Relaxed crystal structures

Nb2O3F3 (R-3m), relaxed in r2SCAN:
{"group": "R-3m", "cell": {"a": 5.608, "c": 13.742}, "sites": [["Nb", "6c", 0, 0, 0.2637], ["O", "9e", 0.5, 0, 0], ["F", "9d", 0.5, 0, 0.5]]}

Nb2O3F3 (I213), relaxed in r2SCAN:
{"group": "I2_13", "cell": {"a": 7.934}, "sites": [["Nb", "8a", 0.0131, 0.0131, 0.0131], ["O", "12b", 0.0014, 0, 0.25], ["F", "12b", 0.5051, 0, 0.25]]}

Nb2O3F3 (I213), relaxed in PBEsol:
{"group": "I2_13", "cell": {"a": 7.913}, "sites": [["Nb", "8a", 0.0127, 0.0127, 0.0127], ["O", "12b", 0.0032, 0, 0.25], ["F", "12b", 0.5028, 0, 0.25]]}

Nb7O12F9 (R-3), relaxed in r2SCAN:
{"group": "R-3", "cell": {"a": 14.79, "c": 6.812}, "sites": [["Nb", "3a", 0, 0, 0], ["Nb", "18f", 0.223, 0.1802, 0.3366], ["O", "18f", 0.1204, 0.0941, 0.1701], ["O", "18f", 0.5896, 0.4755, 0.8411], ["F", "18f", 0.3596, 0.2934, 0.4865], ["F", "9d", 0.5, 0, 0.5]]}

NbF3 (Pm-3m), relaxed in r2SCAN:
{"group": "Pm-3m", "cell": {"a": 4.14}, "sites": [["Nb", "1a", 0, 0, 0], ["F", "3d", 0.5, 0, 0]]}

Nb2O3F3 (C2/c), relaxed in r2SCAN:
{"group": "C2/c", "cell": {"a": 7.941, "b": 7.934, "c": 7.938, "beta": 89.99}, "sites": [["Nb", "8f", 0.0139, 0.7633, 0.0137], ["O", "4a", 0, 0, 0], ["O", "4d", 0.25, 0.25, 0.5], ["O", "4e", 0, 0.7517, 0.25], ["F", "4b", 0, 0.5, 0], ["F", "4c", 0.25, 0.25, 0], ["F", "4e", 0, 0.2543, 0.25]]}

LiNb2O4 (P-3m1), relaxed in r2SCAN:
{"group": "P-3m1", "cell": {"a": 2.946, "c": 10.16}, "sites": [["Li", "1a", 0, 0, 0], ["Nb", "2d", "1/3", "2/3", 0.7423], ["O", "2d", "1/3", "2/3", 0.1273], ["O", "2d", "1/3", "2/3", 0.3698]]}

Nb2O3F3 (F-43m), relaxed in r2SCAN:
{"group": "F-43m", "cell": {"a": 10.743}, "sites": [["Nb", "16e", 0.6155, 0.6155, 0.6155], ["O", "24f", 0.6841, 0, 0], ["F", "24g", 0.5744, 0.25, 0.25]]}
